Relaxed structures: C2/c Li3TaO4(001) on P213 FeSi(100)

1 cell of Li3TaO4(001) on 2 of FeSi(100), with [1-10] along [011]; the film is strained by +4.3% and +4.0% in the plane and −3.1% along its normal. The learned potential PET-MAD placed the film on the substrate, for up to three pairs of terminations. DFT then relaxed up to 6 Å on each side of the interface, with the rest of the substrate held and the rest of the film rigid, and the same atoms of each slab alone.

The interface (44 Fe, 30 Li, 40 O, 44 Si and 10 Ta atoms), relaxed in r2SCAN+rVV10:
168
Lattice="4.3987 4.3987 0 -4.3987 4.3987 0 0 0 56" pbc="T T F"
Si -0.514 1.784 6.616
Si -0.514 6.183 6.616
Fe 1.69 2.608 6.651
Fe 1.69 7.007 6.651
Si -2.601 4.802 7.283
Si 1.798 4.802 7.283
Fe -0.46 3.939 7.493
Fe 3.939 3.939 7.493
Fe 0.48 1.694 8.724
Fe 0.48 6.093 8.724
Si -1.795 2.604 8.761
Si 2.604 2.604 8.761
Si 0.401 3.992 9.587
Si 0.401 8.391 9.587
Fe -1.707 4.891 9.679
Fe 2.691 4.891 9.679
Fe 1.706 2.692 10.877
Fe 1.706 7.09 10.877
Si -0.408 1.797 10.975
Si -0.408 6.195 10.975
Si -2.601 4.8 11.77
Si 1.798 4.8 11.77
Fe -0.497 3.902 11.866
Fe 3.902 3.902 11.866
Fe 0.497 1.703 13.072
Fe 0.497 6.101 13.072
Si -1.798 2.601 13.167
Si 2.601 2.601 13.167
Si -3.997 3.997 13.97
Si 0.401 3.997 13.97
Fe -1.703 4.895 14.065
Fe 2.696 4.895 14.065
Fe -2.696 2.696 15.271
Fe 1.703 2.696 15.271
Si -0.401 1.798 15.366
Si -0.401 6.197 15.366
Si -2.601 4.8 16.169
Si 1.798 4.8 16.169
Fe -0.497 3.902 16.264
Fe 3.902 3.902 16.264
Fe 0.497 1.703 17.47
Fe 0.497 6.101 17.47
Si -1.798 2.601 17.566
Si 2.601 2.601 17.566
Si -3.997 3.997 18.368
Si 0.401 3.997 18.368
Fe -1.703 4.895 18.463
Fe 2.696 4.895 18.463
Fe -2.696 2.696 19.67
Fe 1.703 2.696 19.67
Si -0.401 1.798 19.765
Si -0.401 6.197 19.765
Si -2.601 4.8 20.567
Si 1.798 4.8 20.567
Fe -0.497 3.902 20.663
Fe 3.902 3.902 20.663
Fe 0.497 1.703 21.869
Fe 0.497 6.101 21.869
Si -1.798 2.601 21.964
Si 2.601 2.601 21.964
Si -3.997 3.997 22.767
Si 0.401 3.997 22.767
Fe -1.703 4.895 22.862
Fe 2.696 4.895 22.862
Fe -2.696 2.696 24.068
Fe 1.703 2.696 24.068
Si -0.401 1.798 24.163
Si -0.401 6.197 24.163
Si -2.605 4.8 24.974
Si 1.79 4.8 24.968
Fe -0.497 3.901 25.053
Fe 3.904 3.907 25.05
Fe 0.499 1.705 26.268
Fe 0.494 6.101 26.258
Si -1.793 2.612 26.36
Si -1.787 7.008 26.352
Si 0.405 3.98 27.171
Fe -1.725 4.901 27.242
Fe 2.674 4.886 27.223
Si 0.406 8.383 27.172
Fe -2.658 2.698 28.443
Fe 1.75 2.674 28.479
Si -0.353 1.67 28.619
Si -0.37 6.089 28.613
Fe -0.488 3.85 29.331
Fe 3.821 3.857 29.333
Si 1.666 5.049 29.415
Si -2.706 4.864 29.506
Ta 1.646 3.044 31.035
O 1.759 5.171 31.187
O -2.659 5.435 31.204
Li -2.377 2.813 31.25
O -0.296 3.179 31.309
O -0.631 7.596 31.256
Li -0.486 0.993 31.432
Li -0.476 5.2 31.392
O 1.938 3.083 33.104
O -2.86 3.104 33.15
Li -0.742 3.385 33.232
Li 1.66 5.223 33.2
Ta -0.37 7.388 33.229
O -0.47 0.745 33.3
Li -2.675 5.299 33.267
O -0.453 5.476 33.307
Li 1.682 3.127 35.112
Ta -0.644 1.077 35.227
O -0.513 2.967 35.152
Li -0.235 5.053 35.224
O -0.492 7.713 35.156
Li -2.702 3.149 35.272
O -2.886 5.325 35.279
O 1.867 5.291 35.288
O -0.646 5.291 37.148
Li -0.498 7.533 37.131
O -0.294 0.923 37.156
Li 1.457 5.075 37.211
Ta -2.542 5.467 37.216
O 1.75 2.966 37.278
Li -0.465 3.17 37.288
O -2.682 3.302 37.273
Li -0.532 0.857 39.132
O 1.66 5.47 39.147
Ta -2.843 2.969 39.207
Li 1.936 3.358 39.21
O -2.699 5.134 39.151
O -0.687 3.11 39.267
Li -0.494 5.3 39.293
O -0.339 7.547 39.275
O -2.505 3.129 41.145
O 1.55 3.1 41.138
Li -2.7 5.293 41.118
Ta -0.344 2.968 41.206
Li -0.74 7.761 41.2
O -0.501 1.072 41.272
O -0.474 5.125 41.261
Li 1.744 5.271 41.282
Li -2.743 3.165 43.118
O -0.513 3.311 43.142
O -0.49 7.36 43.131
Li -0.271 0.669 43.199
Ta -0.646 5.462 43.196
Li 1.706 3.132 43.285
O -2.539 5.331 43.264
O 1.52 5.307 43.256
O -0.643 0.91 45.109
Li -0.529 3.152 45.102
O -0.302 5.313 45.129
Li -2.988 5.102 45.2
Ta 1.864 5.453 45.19
Li -0.476 7.556 45.231
O -2.664 2.953 45.259
O 1.708 3.329 45.252
O 1.759 5.13 47.137
Li -0.675 5.314 47.064
O -2.786 5.522 47.116
Ta 1.473 3.032 47.222
Li -2.412 3.333 47.177
O -0.631 7.432 47.18
Li -0.472 0.906 47.29
O -0.401 3.195 47.275
Ta -0.284 7.406 49.031
O -2.793 2.993 49.089
O 1.863 3.158 49.085
Li -0.842 3.638 49.231
Li 2.038 5.323 49.156
Li -2.815 5.439 49.279
O -0.443 0.479 49.39
O -0.695 5.575 49.427

The strained slab of C2/c Li3TaO4(001) alone (30 Li, 40 O and 10 Ta atoms), relaxed in r2SCAN+rVV10:
80
Lattice="4.3987 4.3987 0 -4.3987 4.3987 0 0 0 32" pbc="T T F"
O 1.91 5.095 6.846
O -2.774 5.801 6.777
Li -0.344 0.733 6.986
Li -2.245 2.619 6.994
Li -0.865 5.357 6.957
O -0.397 3.357 7.121
O -0.682 7.506 7.134
Ta 1.487 3.251 7.187
O -2.797 3.043 8.932
O 1.821 3.193 9.035
Li -0.823 3.503 9.047
Li 1.797 5.355 8.996
Ta -0.276 7.388 9.001
O -0.42 0.726 9.076
Li -2.692 5.398 9.074
O -0.543 5.512 9.124
Ta -0.605 1.077 11.019
O -0.503 2.974 10.952
Li 1.72 3.201 10.989
Li -0.238 5.082 11.02
O -0.483 7.733 10.958
Li -2.663 3.121 11.121
O -2.861 5.334 11.08
O 1.896 5.33 11.088
O -0.625 5.307 12.949
Li -0.476 7.549 12.932
O -0.273 0.939 12.957
Li 1.478 5.091 13.011
Ta -2.521 5.483 13.016
O 1.772 2.982 13.078
Li -0.444 3.186 13.089
O -2.66 3.317 13.073
Li -0.511 0.873 14.932
O 1.681 5.485 14.948
Ta -2.822 2.984 15.007
Li 1.958 3.374 15.011
O -2.677 5.149 14.952
O -0.665 3.126 15.067
Li -0.473 5.316 15.093
O -0.318 7.563 15.075
O -2.483 3.145 16.946
O 1.572 3.116 16.939
Li -2.679 5.309 16.918
Ta -0.323 2.984 17.006
Li -0.718 7.776 17.001
O -0.48 1.088 17.073
O -0.453 5.141 17.062
Li 1.765 5.286 17.082
Li -2.722 3.18 18.918
O -0.491 3.326 18.943
O -0.469 7.376 18.932
Li -0.25 0.684 18.999
Ta -0.624 5.477 18.996
Li 1.727 3.147 19.085
O -2.518 5.347 19.064
O 1.542 5.322 19.056
O -0.622 0.926 20.909
Li -0.507 3.168 20.903
O -0.28 5.329 20.929
Li -2.967 5.118 21.001
Ta 1.886 5.469 20.99
Li -0.455 7.571 21.031
O -2.643 2.969 21.059
O 1.73 3.344 21.052
O 1.78 5.146 22.937
Li -0.653 5.33 22.864
O -2.765 5.538 22.916
Ta 1.494 3.048 23.022
Li -2.39 3.348 22.978
O -0.61 7.448 22.98
Li -0.45 0.922 23.09
O -0.379 3.21 23.076
Ta -0.262 7.422 24.832
O -2.772 3.009 24.889
O 1.884 3.174 24.885
Li -0.82 3.653 25.032
Li 2.06 5.338 24.956
Li -2.794 5.454 25.079
O -0.421 0.495 25.19
O -0.673 5.591 25.228

The interface (44 Fe, 30 Li, 40 O, 44 Si and 10 Ta atoms), relaxed in r2SCAN+rVV10:
168
Lattice="4.3987 4.3987 0 -4.3987 4.3987 0 0 0 56" pbc="T T F"
Si -0.514 1.784 6.618
Si -0.514 6.183 6.618
Fe 1.69 2.608 6.652
Fe 1.69 7.007 6.652
Si -2.601 4.802 7.285
Si 1.798 4.802 7.285
Fe -0.46 3.939 7.495
Fe 3.939 3.939 7.495
Fe 0.48 1.694 8.726
Fe 0.48 6.093 8.726
Si -1.795 2.604 8.763
Si 2.604 2.604 8.763
Si 0.401 3.992 9.589
Si 0.401 8.391 9.589
Fe -1.707 4.891 9.681
Fe 2.691 4.891 9.681
Fe 1.706 2.692 10.879
Fe 1.706 7.09 10.879
Si -0.408 1.797 10.976
Si -0.408 6.195 10.976
Si -2.601 4.8 11.772
Si 1.798 4.8 11.772
Fe -0.497 3.902 11.867
Fe 3.902 3.902 11.867
Fe 0.497 1.703 13.073
Fe 0.497 6.101 13.073
Si -1.798 2.601 13.169
Si 2.601 2.601 13.169
Si -3.997 3.997 13.971
Si 0.401 3.997 13.971
Fe -1.703 4.895 14.067
Fe 2.696 4.895 14.067
Fe -2.696 2.696 15.273
Fe 1.703 2.696 15.273
Si -0.401 1.798 15.368
Si -0.401 6.197 15.368
Si -2.601 4.8 16.171
Si 1.798 4.8 16.171
Fe -0.497 3.902 16.266
Fe 3.902 3.902 16.266
Fe 0.497 1.703 17.472
Fe 0.497 6.101 17.472
Si -1.798 2.601 17.567
Si 2.601 2.601 17.567
Si -3.997 3.997 18.37
Si 0.401 3.997 18.37
Fe -1.703 4.895 18.465
Fe 2.696 4.895 18.465
Fe -2.696 2.696 19.672
Fe 1.703 2.696 19.672
Si -0.401 1.798 19.767
Si -0.401 6.197 19.767
Si -2.601 4.8 20.569
Si 1.798 4.8 20.569
Fe -0.497 3.902 20.665
Fe 3.902 3.902 20.665
Fe 0.497 1.703 21.871
Fe 0.497 6.101 21.871
Si -1.798 2.601 21.966
Si 2.601 2.601 21.966
Si -3.997 3.997 22.769
Si 0.401 3.997 22.769
Fe -1.703 4.895 22.864
Fe 2.696 4.895 22.864
Fe -2.696 2.696 24.07
Fe 1.703 2.696 24.07
Si -0.401 1.798 24.165
Si -0.401 6.197 24.165
Si -2.604 4.8 24.975
Si 1.79 4.8 24.969
Fe -0.497 3.902 25.055
Fe 3.905 3.907 25.051
Fe 0.499 1.706 26.269
Fe 0.493 6.101 26.259
Si -1.794 2.613 26.362
Si -1.787 7.008 26.353
Si 0.404 3.98 27.174
Fe -1.724 4.902 27.244
Fe 2.673 4.886 27.224
Si 0.406 8.384 27.17
Fe -2.66 2.701 28.445
Fe 1.753 2.675 28.478
Si -0.352 1.673 28.611
Si -0.371 6.088 28.619
Fe -0.483 3.847 29.341
Fe 3.822 3.86 29.327
Si 1.665 5.054 29.421
Si -2.703 4.868 29.502
Ta 1.665 3.045 31.033
Li -2.436 2.842 31.25
O 1.757 5.178 31.192
O -2.655 5.433 31.202
O -0.285 3.148 31.31
O -0.63 7.624 31.256
Li -0.502 1.029 31.379
Li -0.483 5.166 31.462
O 1.947 3.081 33.108
Li -0.66 2.914 33.237
O -2.87 3.097 33.157
Li 1.739 5.312 33.203
Ta -0.376 7.673 33.243
O -0.49 0.778 33.331
Li -2.67 5.334 33.272
O -0.469 5.504 33.303
Li 1.715 3.099 35.121
Li -0.757 1.193 35.239
O -0.484 3.279 35.159
Ta -0.336 5.169 35.238
O -0.484 7.332 35.173
Li -2.654 3.106 35.276
O -2.484 5.308 35.285
O 1.558 5.292 35.299
Li -0.526 7.57 37.141
O -0.322 0.918 37.154
Li 1.97 5.098 37.222
O -0.671 5.339 37.165
Ta -2.823 5.472 37.219
O 1.706 2.967 37.287
Li -0.493 3.121 37.308
O -2.668 3.306 37.279
Li -0.495 5.327 39.133
Ta -2.828 2.974 39.218
Li 1.962 3.373 39.213
O -2.683 5.124 39.158
O 1.747 5.476 39.15
Li -0.531 0.896 39.29
O -0.662 3.113 39.275
O -0.327 7.478 39.28
O 1.568 3.17 41.149
Li -2.617 5.362 41.134
O -2.495 3.13 41.153
Ta -0.33 3.274 41.209
Li -0.719 7.292 41.212
O -0.471 1.118 41.269
O -0.509 5.169 41.277
Li 1.738 5.324 41.295
O -0.49 2.936 43.147
Li -2.654 3.131 43.12
O -0.461 7.678 43.14
Ta -0.329 0.775 43.208
Li -0.723 5.569 43.202
Li 1.767 3.086 43.284
O -2.832 5.331 43.274
O 1.913 5.304 43.263
O -0.665 0.945 45.139
Li -0.533 3.127 45.112
O -0.317 5.355 45.114
Li -2.38 5.1 45.184
Ta 1.575 5.463 45.198
Li -0.498 7.515 45.235
O -2.635 2.956 45.269
O 1.737 3.327 45.251
Li -0.598 0.939 47.117
O 1.676 5.105 47.147
O -2.545 5.498 47.09
Ta 1.541 2.963 47.213
Li -2.349 3.474 47.164
O -0.57 7.617 47.186
O -0.34 3.028 47.282
Li -0.447 5.323 47.308
Ta -0.221 7.662 49.034
O 1.918 3.076 49.085
O -2.738 3.377 49.096
Li -0.895 2.601 49.202
Li 1.612 5.09 49.241
Li -2.267 5.362 49.259
O 3.71 5.08 49.418
O -0.351 5.792 49.407

The strained slab of C2/c Li3TaO4(001) alone (30 Li, 40 O and 10 Ta atoms), relaxed in r2SCAN+rVV10:
80
Lattice="4.3987 4.3987 0 -4.3987 4.3987 0 0 0 32" pbc="T T F"
O 1.616 4.866 6.801
O -2.469 5.57 6.802
Li -0.867 0.903 6.934
Li -2.241 3.658 6.994
Li -0.36 5.546 6.964
O -0.394 2.892 7.103
O -0.683 7.568 7.12
Ta 1.49 2.998 7.174
O -2.803 3.224 8.92
Li 1.702 5.328 8.905
Li -0.784 2.783 9.036
O 1.814 3.044 9.019
Ta -0.284 7.691 8.991
O -0.603 0.757 9.109
Li -2.542 5.321 9.085
O -0.427 5.551 9.062
O -0.503 3.3 10.94
O -0.481 7.332 10.946
Li -0.767 1.153 11.024
Li 1.745 3.13 10.97
Ta -0.322 5.189 11.013
Li -2.619 3.125 11.104
O -2.478 5.312 11.069
O 1.568 5.304 11.089
O -0.314 0.926 12.936
O -0.663 5.347 12.947
Li -0.517 7.578 12.923
Li 1.979 5.106 13.004
Ta -2.814 5.48 13.001
O 1.715 2.975 13.069
Li -0.484 3.129 13.09
O -2.659 3.315 13.061
O -2.674 5.132 14.941
Li -0.487 5.336 14.915
O 1.755 5.484 14.932
Ta -2.82 2.982 15
Li 1.971 3.382 14.995
Li -0.523 0.905 15.072
O -0.654 3.121 15.057
O -0.318 7.487 15.062
O -2.486 3.138 16.935
O 1.577 3.178 16.931
Li -2.608 5.37 16.916
Ta -0.321 3.283 16.991
Li -0.711 7.301 16.994
O -0.462 1.126 17.05
O -0.501 5.177 17.059
Li 1.746 5.333 17.077
O -0.482 2.944 18.929
Li -2.646 3.139 18.902
O -0.453 7.687 18.922
Ta -0.321 0.784 18.99
O 1.921 5.312 19.045
Li -0.714 5.578 18.984
Li 1.776 3.094 19.066
O -2.823 5.34 19.056
O -0.656 0.954 20.921
Li -0.525 3.136 20.894
O -0.308 5.364 20.896
O 1.745 3.336 21.032
Li -2.371 5.109 20.966
Ta 1.583 5.471 20.98
Li -0.49 7.523 21.017
O -2.627 2.964 21.051
Li -0.59 0.947 22.898
Li -2.341 3.482 22.947
O 1.685 5.114 22.929
O -2.536 5.506 22.872
Ta 1.549 2.971 22.995
O -0.562 7.625 22.968
O -0.332 3.037 23.064
Li -0.438 5.331 23.09
Ta -0.212 7.67 24.816
O 1.926 3.084 24.867
O -2.73 3.385 24.878
Li -0.887 2.609 24.984
Li 1.621 5.098 25.023
Li -2.258 5.37 25.041
O -0.68 0.69 25.2
O -0.343 5.801 25.189
